Relaxed structures from a DFT study of Mn on Nb's site at the 1/2⟨111⟩ edge dislocation in Nb (Im-3m)

They can include metastable forms and reference structures, such as a clean host or a free molecule. Learned potentials proposed many of the starting structures, and made any amorphous part.

The defect in the dipole's cell (MnNb413, net moment 1.6 μB), relaxed in PBEsol with the first 226 atoms held:
414
Lattice="32.6508 0 0 0.5205 27.8185 -2.6723 0 0 8.0168" pbc="T T T"
Nb 3.41 17.716 -1.375
Nb 6.192 17.789 -1.361
Nb 11.879 22.409 -1.353
Nb 11.954 26.943 -1.353
Nb 9.033 27.004 -1.351
Nb 8.995 17.804 -1.336
Nb 11.789 17.762 -1.32
Nb 6.155 22.422 -1.344
Nb 9.017 22.437 -1.348
Nb 3.171 26.859 -1.346
Nb 6.121 26.969 -1.348
Nb 3.302 5.685 -0.053
Nb 6.39 5.885 -0.086
Nb 3.584 1.307 -0.032
Nb 12.477 1.31 0.004
Nb 6.557 1.438 -0.029
Nb 9.505 1.443 -0.002
Nb 21.5 5.403 -0.008
Nb 27.224 5.407 -0.016
Nb 18.624 5.462 0.002
Nb 30.104 5.469 -0.021
Nb 0.351 5.561 -0.037
Nb 15.724 5.557 0.021
Nb 12.765 5.692 0.037
Nb 21.573 10.046 -0.038
Nb 24.371 10.016 -0.019
Nb 27.172 10.042 0.006
Nb 18.805 10.137 -0.041
Nb 29.946 10.129 0.016
Nb 16.091 10.279 -0.03
Nb 32.67 10.267 0.012
Nb 2.693 10.448 0
Nb 13.425 10.468 -0.014
Nb 5.356 10.669 -0.003
Nb 10.761 10.688 -0.009
Nb 8.059 10.792 -0.005
Nb 2.559 15.285 -0.034
Nb 13.566 15.306 0.016
Nb 5.293 15.411 -0.029
Nb 10.831 15.423 0.014
Nb 8.061 15.461 -0.008
Nb 5.227 20.105 -0.019
Nb 8.063 20.132 -0.009
Nb 10.899 20.116 -0.001
Nb 13.72 20.061 -0.001
Nb 13.863 24.626 -0.031
Nb 5.172 24.683 -0.001
Nb 8.065 24.728 -0.011
Nb 10.952 24.707 -0.021
Nb 9.659 5.895 0.06
Nb 4.67 8.166 1.25
Nb 7.227 8.385 1.241
Nb 32.135 3.3 1.299
Nb 2.482 3.455 1.286
Nb 5.515 3.633 1.29
Nb 8.533 3.694 1.328
Nb 20.587 7.726 1.312
Nb 23.418 7.691 1.316
Nb 26.255 7.699 1.328
Nb 29.085 7.746 1.334
Nb 17.778 7.8 1.318
Nb 31.895 7.833 1.331
Nb 15.009 7.916 1.344
Nb 2.006 7.959 1.305
Nb 17.977 12.588 1.302
Nb 31.684 12.628 1.341
Nb 1.711 12.812 1.332
Nb 15.299 12.77 1.318
Nb 4.395 12.996 1.317
Nb 12.624 12.958 1.338
Nb 7.131 13.103 1.322
Nb 9.905 13.091 1.343
Nb 4.333 17.747 1.3
Nb 7.125 17.8 1.319
Nb 9.928 17.796 1.343
Nb 4.239 22.39 1.33
Nb 7.11 22.431 1.327
Nb 9.97 22.432 1.323
Nb 12.837 22.391 1.317
Nb 4.16 26.903 1.324
Nb 12.938 26.906 1.319
Nb 7.095 26.991 1.324
Nb 10.002 26.994 1.32
Nb 14.587 3.4 1.363
Nb 11.556 3.588 1.361
Nb 12.324 8.103 1.392
Nb 9.76 8.363 1.449
Nb 12.713 17.734 1.354
Nb 1.583 1.199 2.643
Nb 4.579 1.356 2.639
Nb 7.54 1.46 2.65
Nb 31.067 5.497 2.647
Nb 1.327 5.598 2.631
Nb 4.307 5.744 2.611
Nb 7.445 5.911 2.619
Nb 22.504 10.029 2.639
Nb 19.723 10.1 2.63
Nb 16.988 10.227 2.637
Nb 3.465 15.334 2.638
Nb 6.213 15.436 2.649
Nb 11.918 24.685 2.648
Nb 13.477 1.254 2.675
Nb 10.491 1.409 2.674
Nb 19.585 5.438 2.669
Nb 28.182 5.424 2.655
Nb 16.697 5.521 2.687
Nb 13.761 5.641 2.702
Nb 10.708 5.841 2.738
Nb 25.306 10.019 2.662
Nb 28.101 10.064 2.683
Nb 30.86 10.171 2.688
Nb 0.913 10.322 2.68
Nb 14.311 10.4 2.653
Nb 3.578 10.52 2.668
Nb 11.655 10.622 2.663
Nb 6.257 10.727 2.669
Nb 8.96 10.781 2.669
Nb 14.467 15.253 2.684
Nb 11.748 15.392 2.689
Nb 8.987 15.458 2.673
Nb 6.172 20.118 2.656
Nb 9.008 20.131 2.667
Nb 11.842 20.102 2.672
Nb 6.139 24.705 2.668
Nb 9.026 24.729 2.659
Nb 5.519 8.267 3.889
Nb 0.478 3.348 3.967
Nb 15.587 3.345 4.031
Nb 3.492 3.516 3.958
Nb 12.568 3.525 4.036
Nb 6.523 3.672 3.973
Nb 9.539 3.677 4.014
Nb 21.529 7.71 3.985
Nb 24.364 7.689 3.992
Nb 27.2 7.711 4.003
Nb 18.711 7.77 3.987
Nb 30.025 7.771 4.008
Nb 0.172 7.871 3.996
Nb 15.926 7.873 4.006
Nb 2.905 8.016 3.965
Nb 13.208 8.029 4.043
Nb 8.07 8.384 3.988
Nb 16.19 12.708 3.986
Nb 32.579 12.689 4.011
Nb 2.602 12.876 4
Nb 13.518 12.897 4.004
Nb 5.299 13.046 3.986
Nb 8.057 13.111 4.001
Nb 10.819 13.059 4.019
Nb 13.632 17.699 4.026
Nb 5.261 17.772 3.977
Nb 8.06 17.805 4
Nb 10.86 17.782 4.021
Nb 5.198 22.408 4.001
Nb 8.063 22.436 3.999
Nb 10.923 22.423 3.994
Nb 5.144 26.94 3.997
Nb 13.928 26.86 3.991
Nb 8.065 27.003 3.995
Nb 10.976 26.972 3.992
Nb 10.613 8.295 4.126
Nb 14.479 1.197 5.348
Nb 2.585 1.254 5.315
Nb 5.571 1.402 5.312
Nb 11.483 1.362 5.349
Nb 8.523 1.462 5.334
Nb 20.543 5.418 5.339
Nb 29.142 5.445 5.326
Nb 32.032 5.528 5.313
Nb 2.31 5.639 5.299
Nb 5.342 5.82 5.266
Nb 23.437 10.02 5.318
Nb 26.24 10.027 5.343
Nb 20.645 10.069 5.304
Nb 17.893 10.18 5.306
Nb 15.199 10.337 5.321
Nb 1.804 10.383 5.349
Nb 12.541 10.544 5.335
Nb 4.464 10.599 5.34
Nb 9.86 10.743 5.339
Nb 7.158 10.771 5.339
Nb 1.658 15.23 5.313
Nb 4.376 15.377 5.312
Nb 7.136 15.454 5.328
Nb 4.285 20.088 5.324
Nb 7.117 20.128 5.332
Nb 9.954 20.126 5.343
Nb 12.782 20.083 5.344
Nb 4.203 24.656 5.346
Nb 7.102 24.72 5.337
Nb 9.988 24.722 5.328
Nb 12.888 24.658 5.317
Nb 17.661 5.49 5.352
Nb 14.746 5.596 5.37
Nb 11.752 5.76 5.393
Nb 8.58 5.912 5.356
Nb 29.026 10.093 5.359
Nb 31.768 10.217 5.36
Nb 15.363 15.196 5.351
Nb 9.91 15.445 5.353
Nb 12.66 15.353 5.362
Nb 1.477 3.4 6.634
Nb 4.504 3.579 6.631
Nb 3.794 8.084 6.621
Nb 6.368 8.347 6.551
Nb 16.581 3.294 6.699
Nb 13.58 3.459 6.709
Nb 10.547 3.64 6.699
Nb 7.53 3.692 6.659
Nb 19.647 7.746 6.658
Nb 22.473 7.699 6.658
Nb 25.31 7.691 6.669
Nb 28.143 7.726 6.677
Nb 16.848 7.834 6.669
Nb 30.961 7.8 6.679
Nb 1.093 7.912 6.66
Nb 14.101 7.968 6.701
Nb 8.903 8.386 6.742
Nb 17.082 12.647 6.652
Nb 0.82 12.751 6.68
Nb 14.409 12.833 6.669
Nb 3.497 12.938 6.667
Nb 11.725 13.014 6.689
Nb 6.211 13.083 6.66
Nb 8.982 13.107 6.681
Nb 11.458 8.194 6.768
Nb 22.593 17.11 -1.361
Nb 27.974 17.187 -1.35
Nb 19.914 17.304 -1.358
Nb 30.644 17.412 -1.353
Nb 0.675 17.586 -1.37
Nb 23.781 21.952 -1.402
Nb 20.663 22.078 -1.424
Nb 17.679 22.238 -1.393
Nb 14.761 22.342 -1.369
Nb 23.895 26.359 -1.354
Nb 20.93 26.478 -1.373
Nb 17.93 26.643 -1.367
Nb 14.926 26.808 -1.358
Nb 25.28 17.092 -1.345
Nb 17.248 17.503 -1.341
Nb 14.548 17.659 -1.322
Nb 30.074 22.161 -1.289
Nb 33.029 22.282 -1.318
Nb 3.276 22.369 -1.338
Nb 26.837 26.395 -1.33
Nb 29.812 26.539 -1.326
Nb 32.82 26.704 -1.333
Nb 26.989 21.952 -1.231
Nb 21.844 19.541 -0.16
Nb 19.241 19.814 -0.068
Nb 19.846 24.311 -0.063
Nb 16.828 24.492 -0.051
Nb 24.355 0.815 -0.012
Nb 21.441 0.859 -0.006
Nb 27.27 0.867 -0.016
Nb 18.484 0.976 -0.006
Nb 30.23 0.986 -0.016
Nb 0.579 1.143 -0.027
Nb 15.482 1.139 0.002
Nb 24.361 5.383 -0.013
Nb 24.38 14.741 -0.017
Nb 21.631 14.786 -0.032
Nb 27.129 14.774 -0.005
Nb 18.933 14.947 -0.02
Nb 29.838 14.918 -0.007
Nb 16.256 15.134 -0.001
Nb 32.519 15.109 -0.023
Nb 24.408 19.602 -0.009
Nb 29.541 19.773 0.048
Nb 32.26 19.936 0
Nb 2.404 20.043 -0.02
Nb 16.515 19.961 -0.024
Nb 25.854 24.104 0.028
Nb 22.865 24.154 -0.044
Nb 28.887 24.259 0.039
Nb 31.917 24.447 0.028
Nb 2.244 24.589 0.01
Nb 26.96 19.497 0.126
Nb 21.731 21.981 1.217
Nb 20.502 3.142 1.34
Nb 23.396 3.093 1.328
Nb 26.283 3.108 1.317
Nb 17.571 3.248 1.35
Nb 29.189 3.182 1.308
Nb 20.695 12.445 1.296
Nb 23.452 12.377 1.311
Nb 26.216 12.387 1.331
Nb 28.969 12.472 1.345
Nb 23.493 17.103 1.308
Nb 26.176 17.12 1.328
Nb 20.801 17.222 1.316
Nb 28.868 17.258 1.322
Nb 18.137 17.442 1.325
Nb 31.537 17.474 1.314
Nb 1.58 17.634 1.298
Nb 15.455 17.611 1.347
Mn 24.895 22.04 1.329
Nb 18.658 22.193 1.269
Nb 1.351 22.315 1.347
Nb 15.723 22.311 1.294
Nb 24.873 26.347 1.326
Nb 21.927 26.413 1.308
Nb 27.82 26.428 1.342
Nb 18.937 26.58 1.306
Nb 30.812 26.593 1.343
Nb 1.171 26.759 1.334
Nb 15.927 26.754 1.312
Nb 28.022 22.01 1.418
Nb 31.073 22.204 1.369
Nb 22.701 19.463 2.515
Nb 22.542 14.755 2.645
Nb 19.827 14.883 2.645
Nb 0.762 15.169 2.645
Nb 20.134 19.742 2.581
Nb 17.434 19.918 2.636
Nb 23.893 24.091 2.618
Nb 20.86 24.241 2.605
Nb 17.826 24.435 2.614
Nb 14.845 24.586 2.635
Nb 22.417 0.829 2.666
Nb 25.326 0.818 2.656
Nb 19.476 0.927 2.667
Nb 28.251 0.896 2.656
Nb 31.227 1.037 2.654
Nb 16.485 1.083 2.672
Nb 22.454 5.391 2.663
Nb 25.314 5.386 2.658
Nb 25.295 14.743 2.659
Nb 28.038 14.811 2.671
Nb 30.733 14.983 2.659
Nb 17.148 15.073 2.665
Nb 25.246 19.598 2.679
Nb 30.441 19.839 2.702
Nb 0.535 19.975 2.664
Nb 14.655 20.033 2.666
Nb 3.343 20.069 2.652
Nb 26.88 24.165 2.693
Nb 29.9 24.329 2.706
Nb 32.912 24.5 2.693
Nb 3.225 24.626 2.678
Nb 27.82 19.574 2.787
Nb 22.763 21.93 3.873
Nb 19.659 22.144 3.926
Nb 21.469 3.118 4.008
Nb 24.357 3.087 3.996
Nb 27.246 3.125 3.985
Nb 18.554 3.206 4.017
Nb 30.163 3.215 3.979
Nb 21.611 12.411 3.971
Nb 24.373 12.37 3.99
Nb 27.137 12.406 4.009
Nb 18.879 12.535 3.97
Nb 29.88 12.517 4.018
Nb 24.39 17.083 3.983
Nb 27.076 17.136 3.998
Nb 21.696 17.154 3.988
Nb 29.755 17.339 3.998
Nb 19.027 17.377 3.992
Nb 32.429 17.532 3.981
Nb 16.356 17.56 4.012
Nb 2.491 17.679 3.97
Nb 32.049 22.247 4.033
Nb 2.312 22.344 4.012
Nb 16.698 22.276 3.957
Nb 13.798 22.368 3.984
Nb 22.909 26.384 3.98
Nb 25.85 26.363 4.005
Nb 19.936 26.525 3.975
Nb 28.817 26.491 4.022
Nb 16.929 26.697 3.98
Nb 31.818 26.652 4.015
Nb 2.171 26.81 4.003
Nb 25.991 21.951 4.05
Nb 29.077 22.1 4.059
Nb 23.569 19.467 5.232
Nb 21.004 19.66 5.218
Nb 23.384 0.814 5.338
Nb 26.293 0.835 5.329
Nb 20.461 0.886 5.339
Nb 29.237 0.938 5.329
Nb 17.486 1.028 5.341
Nb 32.228 1.089 5.321
Nb 23.408 5.385 5.333
Nb 26.268 5.394 5.328
Nb 23.46 14.737 5.324
Nb 26.215 14.748 5.333
Nb 20.725 14.826 5.313
Nb 28.942 14.856 5.342
Nb 18.04 15.012 5.332
Nb 31.625 15.048 5.325
Nb 18.345 19.872 5.292
Nb 1.466 20.012 5.329
Nb 15.588 20 5.33
Nb 24.873 24.125 5.331
Nb 21.872 24.191 5.28
Nb 18.836 24.38 5.281
Nb 15.835 24.541 5.3
Nb 26.086 19.48 5.441
Nb 28.658 19.698 5.423
Nb 31.342 19.893 5.36
Nb 27.874 24.206 5.383
Nb 30.908 24.395 5.379
Nb 1.255 24.546 5.36
Nb 31.146 3.255 6.647
Nb 22.531 12.389 6.65
Nb 19.784 12.485 6.641
Nb 22.432 3.102 6.675
Nb 25.318 3.095 6.664
Nb 19.528 3.174 6.687
Nb 28.214 3.15 6.654
Nb 25.297 12.373 6.669
Nb 28.056 12.433 6.687
Nb 30.783 12.571 6.689

The defect in the dipole's cell (MnNb413), relaxed in PBEsol with the first 231 atoms held:
414
Lattice="32.6508 0 0 0.5205 27.8185 -2.6723 0 0 8.0168" pbc="T T T"
Nb 0.674 17.587 -1.374
Nb 3.41 17.716 -1.375
Nb 6.192 17.789 -1.361
Nb 23.793 21.912 -1.389
Nb 20.648 22.086 -1.402
Nb 17.668 22.239 -1.383
Nb 14.759 22.342 -1.365
Nb 11.879 22.409 -1.353
Nb 17.927 26.644 -1.361
Nb 14.924 26.809 -1.356
Nb 11.954 26.943 -1.353
Nb 9.033 27.004 -1.351
Nb 17.246 17.505 -1.334
Nb 14.547 17.658 -1.321
Nb 8.995 17.804 -1.336
Nb 11.789 17.762 -1.32
Nb 27.051 21.976 -1.275
Nb 30.101 22.166 -1.311
Nb 33.038 22.281 -1.326
Nb 3.279 22.367 -1.34
Nb 6.155 22.422 -1.344
Nb 9.017 22.437 -1.348
Nb 3.171 26.859 -1.346
Nb 6.121 26.969 -1.348
Nb 6.39 5.885 -0.086
Nb 21.847 19.557 -0.133
Nb 19.237 19.814 -0.052
Nb 19.835 24.319 -0.05
Nb 15.481 1.141 0.003
Nb 3.584 1.307 -0.032
Nb 12.477 1.31 0.004
Nb 6.557 1.438 -0.029
Nb 9.505 1.443 -0.002
Nb 12.765 5.692 0.037
Nb 13.425 10.468 -0.014
Nb 5.356 10.669 -0.003
Nb 10.761 10.688 -0.009
Nb 8.059 10.792 -0.005
Nb 16.256 15.135 0.001
Nb 2.559 15.285 -0.034
Nb 13.566 15.306 0.016
Nb 5.293 15.411 -0.029
Nb 10.831 15.423 0.014
Nb 8.061 15.461 -0.008
Nb 24.396 19.438 -0.031
Nb 29.54 19.783 0.025
Nb 32.262 19.936 -0.008
Nb 2.405 20.04 -0.023
Nb 16.51 19.962 -0.017
Nb 5.227 20.105 -0.019
Nb 8.063 20.132 -0.009
Nb 10.899 20.116 -0.001
Nb 13.72 20.061 -0.001
Nb 25.882 24.14 0.009
Nb 22.866 24.154 -0.032
Nb 28.912 24.283 0.028
Nb 16.822 24.494 -0.044
Nb 31.93 24.455 0.021
Nb 2.25 24.59 0.007
Nb 13.863 24.626 -0.031
Nb 5.172 24.683 -0.001
Nb 8.065 24.728 -0.011
Nb 10.952 24.707 -0.021
Nb 9.659 5.895 0.06
Nb 26.941 19.523 0.104
Nb 4.67 8.166 1.25
Nb 7.227 8.385 1.241
Nb 5.515 3.633 1.29
Nb 8.533 3.694 1.328
Nb 4.395 12.996 1.317
Nb 12.624 12.958 1.338
Nb 7.131 13.103 1.322
Nb 9.905 13.091 1.343
Nb 18.135 17.444 1.333
Nb 31.532 17.478 1.306
Nb 1.579 17.634 1.296
Nb 15.454 17.611 1.349
Nb 4.333 17.747 1.3
Nb 7.125 17.8 1.319
Nb 9.928 17.796 1.343
Nb 24.929 21.908 1.348
Nb 21.684 22.006 1.252
Nb 18.651 22.197 1.285
Nb 1.353 22.313 1.34
Nb 15.723 22.312 1.301
Nb 4.239 22.39 1.33
Nb 7.11 22.431 1.327
Nb 9.97 22.432 1.323
Nb 12.837 22.391 1.317
Nb 1.178 26.762 1.334
Nb 15.924 26.755 1.314
Nb 4.16 26.903 1.324
Nb 12.938 26.906 1.319
Nb 7.095 26.991 1.324
Nb 10.002 26.994 1.32
Nb 14.587 3.4 1.363
Nb 11.556 3.588 1.361
Nb 12.324 8.103 1.392
Nb 9.76 8.363 1.449
Nb 12.713 17.734 1.354
Nb 28.094 22.053 1.379
Nb 31.087 22.209 1.356
Nb 22.695 19.476 2.53
Nb 4.579 1.356 2.639
Nb 7.54 1.46 2.65
Nb 4.307 5.744 2.611
Nb 7.445 5.911 2.619
Nb 3.465 15.334 2.638
Nb 6.213 15.436 2.649
Nb 20.125 19.745 2.602
Nb 17.428 19.921 2.644
Nb 3.344 20.066 2.65
Nb 20.848 24.253 2.623
Nb 17.82 24.44 2.623
Nb 14.843 24.587 2.638
Nb 11.918 24.685 2.648
Nb 13.477 1.254 2.675
Nb 10.491 1.409 2.674
Nb 13.761 5.641 2.702
Nb 10.708 5.841 2.738
Nb 11.655 10.622 2.663
Nb 6.257 10.727 2.669
Nb 8.96 10.781 2.669
Nb 14.467 15.253 2.684
Nb 11.748 15.392 2.689
Nb 8.987 15.458 2.673
Nb 25.23 19.433 2.723
Nb 27.786 19.622 2.747
Nb 30.434 19.843 2.684
Nb 0.537 19.975 2.656
Nb 14.654 20.033 2.669
Nb 6.172 20.118 2.656
Nb 9.008 20.131 2.667
Nb 11.842 20.102 2.672
Nb 23.873 24.131 2.653
Nb 26.89 24.174 2.693
Nb 29.923 24.346 2.7
Nb 32.925 24.504 2.688
Nb 3.228 24.626 2.676
Nb 6.139 24.705 2.668
Nb 9.026 24.729 2.659
Nb 5.519 8.267 3.889
Nb 22.733 21.94 3.919
Nb 3.492 3.516 3.958
Nb 12.568 3.525 4.036
Nb 6.523 3.672 3.973
Nb 9.539 3.677 4.014
Nb 13.208 8.029 4.043
Nb 8.07 8.384 3.988
Nb 13.518 12.897 4.004
Nb 5.299 13.046 3.986
Nb 8.057 13.111 4.001
Nb 10.819 13.059 4.019
Nb 19.022 17.378 4
Nb 32.425 17.535 3.974
Nb 16.354 17.561 4.016
Nb 2.492 17.678 3.969
Nb 13.632 17.699 4.026
Nb 5.261 17.772 3.977
Nb 8.06 17.805 4
Nb 10.86 17.782 4.021
Nb 19.643 22.148 3.95
Nb 29.106 22.117 4.04
Nb 32.066 22.247 4.025
Nb 2.317 22.342 4.008
Nb 16.693 22.278 3.967
Nb 5.198 22.408 4.001
Nb 8.063 22.436 3.999
Nb 10.923 22.423 3.994
Nb 13.797 22.369 3.985
Nb 16.925 26.699 3.984
Nb 2.176 26.812 4.002
Nb 5.144 26.94 3.997
Nb 13.928 26.86 3.991
Nb 8.065 27.003 3.995
Nb 10.976 26.972 3.992
Nb 10.613 8.295 4.126
Nb 26.003 21.923 4.066
Nb 23.555 19.439 5.239
Nb 20.999 19.66 5.246
Nb 14.479 1.197 5.348
Nb 2.585 1.254 5.315
Nb 5.571 1.402 5.312
Nb 11.483 1.362 5.349
Nb 8.523 1.462 5.334
Nb 5.342 5.82 5.266
Nb 12.541 10.544 5.335
Nb 4.464 10.599 5.34
Nb 9.86 10.743 5.339
Nb 7.158 10.771 5.339
Nb 1.658 15.23 5.313
Nb 4.376 15.377 5.312
Nb 7.136 15.454 5.328
Nb 18.34 19.873 5.304
Nb 31.343 19.893 5.346
Nb 1.47 20.009 5.324
Nb 15.585 20 5.336
Nb 4.285 20.088 5.324
Nb 7.117 20.128 5.332
Nb 9.954 20.126 5.343
Nb 12.782 20.083 5.344
Nb 24.876 24.126 5.34
Nb 21.859 24.197 5.301
Nb 18.825 24.383 5.294
Nb 15.83 24.543 5.306
Nb 4.203 24.656 5.346
Nb 7.102 24.72 5.337
Nb 9.988 24.722 5.328
Nb 12.888 24.658 5.317
Nb 11.752 5.76 5.393
Nb 8.58 5.912 5.356
Nb 15.363 15.196 5.351
Nb 9.91 15.445 5.353
Nb 12.66 15.353 5.362
Nb 26.088 19.455 5.444
Nb 28.654 19.71 5.388
Nb 27.899 24.223 5.37
Nb 30.93 24.403 5.37
Nb 1.266 24.55 5.356
Nb 4.504 3.579 6.631
Nb 6.368 8.347 6.551
Nb 13.58 3.459 6.709
Nb 10.547 3.64 6.699
Nb 7.53 3.692 6.659
Nb 8.903 8.386 6.742
Nb 14.409 12.833 6.669
Nb 3.497 12.938 6.667
Nb 11.725 13.014 6.689
Nb 6.211 13.083 6.66
Nb 8.982 13.107 6.681
Nb 11.458 8.194 6.768
Nb 25.284 17.034 -1.354
Nb 22.584 17.091 -1.352
Nb 27.98 17.192 -1.357
Nb 30.641 17.414 -1.363
Nb 20.929 26.479 -1.361
Nb 19.908 17.302 -1.349
Nb 23.892 26.367 -1.349
Nb 26.839 26.409 -1.329
Nb 29.819 26.554 -1.33
Nb 32.825 26.712 -1.335
Nb 24.392 5.469 -0.055
Nb 3.299 5.685 -0.05
Nb 24.4 9.94 -0.058
Nb 24.355 0.829 -0.005
Nb 21.448 0.868 -0.003
Nb 27.266 0.884 -0.012
Nb 18.487 0.982 -0.003
Nb 30.227 0.998 -0.017
Nb 0.576 1.15 -0.027
Nb 21.52 5.416 -0.017
Nb 27.21 5.43 -0.011
Nb 18.634 5.468 -0.005
Nb 30.083 5.484 -0.019
Nb 0.34 5.564 -0.032
Nb 15.728 5.556 0.018
Nb 21.586 10.036 -0.047
Nb 27.161 10.03 0.009
Nb 18.811 10.128 -0.049
Nb 29.931 10.116 0.017
Nb 16.093 10.277 -0.033
Nb 32.665 10.263 0.018
Nb 2.692 10.446 0.002
Nb 24.377 14.698 -0.018
Nb 27.137 14.748 -0.003
Nb 21.625 14.767 -0.033
Nb 18.93 14.942 -0.018
Nb 29.841 14.919 -0.014
Nb 32.515 15.107 -0.025
Nb 23.406 3.114 1.327
Nb 26.272 3.133 1.317
Nb 20.514 3.152 1.336
Nb 29.178 3.189 1.315
Nb 17.579 3.252 1.347
Nb 32.127 3.304 1.302
Nb 2.477 3.456 1.287
Nb 20.608 7.727 1.292
Nb 23.433 7.696 1.308
Nb 26.222 7.704 1.27
Nb 29.071 7.75 1.337
Nb 17.786 7.797 1.31
Nb 31.888 7.832 1.336
Nb 15.011 7.915 1.342
Nb 2.003 7.957 1.309
Nb 23.454 12.347 1.307
Nb 20.698 12.434 1.29
Nb 26.216 12.358 1.329
Nb 28.971 12.463 1.35
Nb 17.982 12.582 1.299
Nb 31.68 12.623 1.345
Nb 1.708 12.81 1.333
Nb 15.301 12.769 1.318
Nb 23.483 17.045 1.317
Nb 26.184 17.073 1.316
Nb 20.792 17.223 1.322
Nb 28.868 17.272 1.316
Nb 21.923 26.432 1.313
Nb 24.875 26.361 1.334
Nb 27.829 26.454 1.345
Nb 18.932 26.589 1.312
Nb 30.822 26.605 1.342
Nb 1.579 1.201 2.644
Nb 1.319 5.599 2.635
Nb 22.525 10.014 2.629
Nb 19.737 10.091 2.624
Nb 16.993 10.223 2.633
Nb 22.534 14.735 2.64
Nb 19.824 14.879 2.648
Nb 0.758 15.17 2.644
Nb 22.421 0.84 2.667
Nb 25.322 0.834 2.663
Nb 19.481 0.935 2.667
Nb 28.246 0.91 2.661
Nb 31.224 1.046 2.654
Nb 16.487 1.087 2.673
Nb 19.606 5.443 2.663
Nb 22.481 5.411 2.652
Nb 25.314 5.407 2.659
Nb 28.156 5.442 2.668
Nb 16.705 5.522 2.682
Nb 31.046 5.503 2.653
Nb 25.306 10.006 2.663
Nb 28.081 10.05 2.693
Nb 30.846 10.163 2.694
Nb 0.908 10.318 2.685
Nb 14.313 10.399 2.652
Nb 3.576 10.519 2.669
Nb 25.303 14.702 2.659
Nb 28.045 14.803 2.668
Nb 30.731 14.982 2.654
Nb 17.148 15.072 2.667
Nb 21.479 3.127 4.003
Nb 24.366 3.114 4.001
Nb 27.236 3.149 3.989
Nb 18.561 3.212 4.015
Nb 30.151 3.225 3.983
Nb 15.592 3.346 4.03
Nb 0.469 3.352 3.969
Nb 21.543 7.713 3.983
Nb 27.186 7.716 4.014
Nb 18.719 7.769 3.981
Nb 30.004 7.774 4.028
Nb 0.164 7.869 4.003
Nb 15.93 7.872 4.001
Nb 2.903 8.014 3.968
Nb 24.38 12.341 3.991
Nb 21.611 12.401 3.964
Nb 27.138 12.382 4.011
Nb 18.88 12.528 3.966
Nb 29.875 12.512 4.022
Nb 16.193 12.706 3.984
Nb 32.574 12.684 4.014
Nb 2.6 12.875 4
Nb 24.383 17.025 3.99
Nb 27.086 17.126 3.986
Nb 21.684 17.152 3.995
Nb 29.753 17.347 3.985
Nb 22.911 26.393 3.988
Nb 25.856 26.38 4.014
Nb 19.935 26.535 3.983
Nb 28.821 26.503 4.017
Nb 31.822 26.661 4.013
Nb 24.399 7.695 4.054
Nb 23.39 0.834 5.339
Nb 20.466 0.896 5.342
Nb 26.293 0.855 5.332
Nb 17.49 1.034 5.344
Nb 29.232 0.955 5.33
Nb 32.225 1.097 5.321
Nb 20.563 5.433 5.337
Nb 23.422 5.408 5.33
Nb 17.672 5.492 5.347
Nb 29.122 5.459 5.336
Nb 32.02 5.534 5.319
Nb 2.306 5.639 5.301
Nb 23.447 10.007 5.314
Nb 20.66 10.057 5.302
Nb 17.898 10.176 5.3
Nb 15.2 10.336 5.318
Nb 23.455 14.706 5.319
Nb 26.225 14.718 5.337
Nb 20.72 14.822 5.315
Nb 28.943 14.854 5.336
Nb 18.039 15.008 5.334
Nb 31.623 15.045 5.323
Nb 26.238 5.479 5.374
Nb 14.749 5.596 5.367
Nb 26.211 9.955 5.381
Nb 29.013 10.085 5.367
Nb 31.763 10.209 5.367
Nb 1.802 10.381 5.352
Nb 1.47 3.402 6.634
Nb 19.663 7.745 6.647
Nb 3.792 8.083 6.622
Nb 22.537 12.363 6.648
Nb 19.789 12.473 6.636
Nb 22.451 3.127 6.679
Nb 25.319 3.119 6.667
Nb 19.544 3.183 6.685
Nb 28.197 3.177 6.655
Nb 16.588 3.296 6.697
Nb 31.131 3.266 6.651
Nb 22.562 7.705 6.652
Mn 25.31 7.697 6.669
Nb 28.053 7.732 6.685
Nb 16.852 7.832 6.664
Nb 30.946 7.8 6.689
Nb 1.089 7.91 6.664
Nb 14.103 7.967 6.699
Nb 25.298 12.344 6.67
Nb 28.051 12.412 6.686
Nb 17.085 12.643 6.65
Nb 30.778 12.56 6.692
Nb 0.817 12.747 6.682
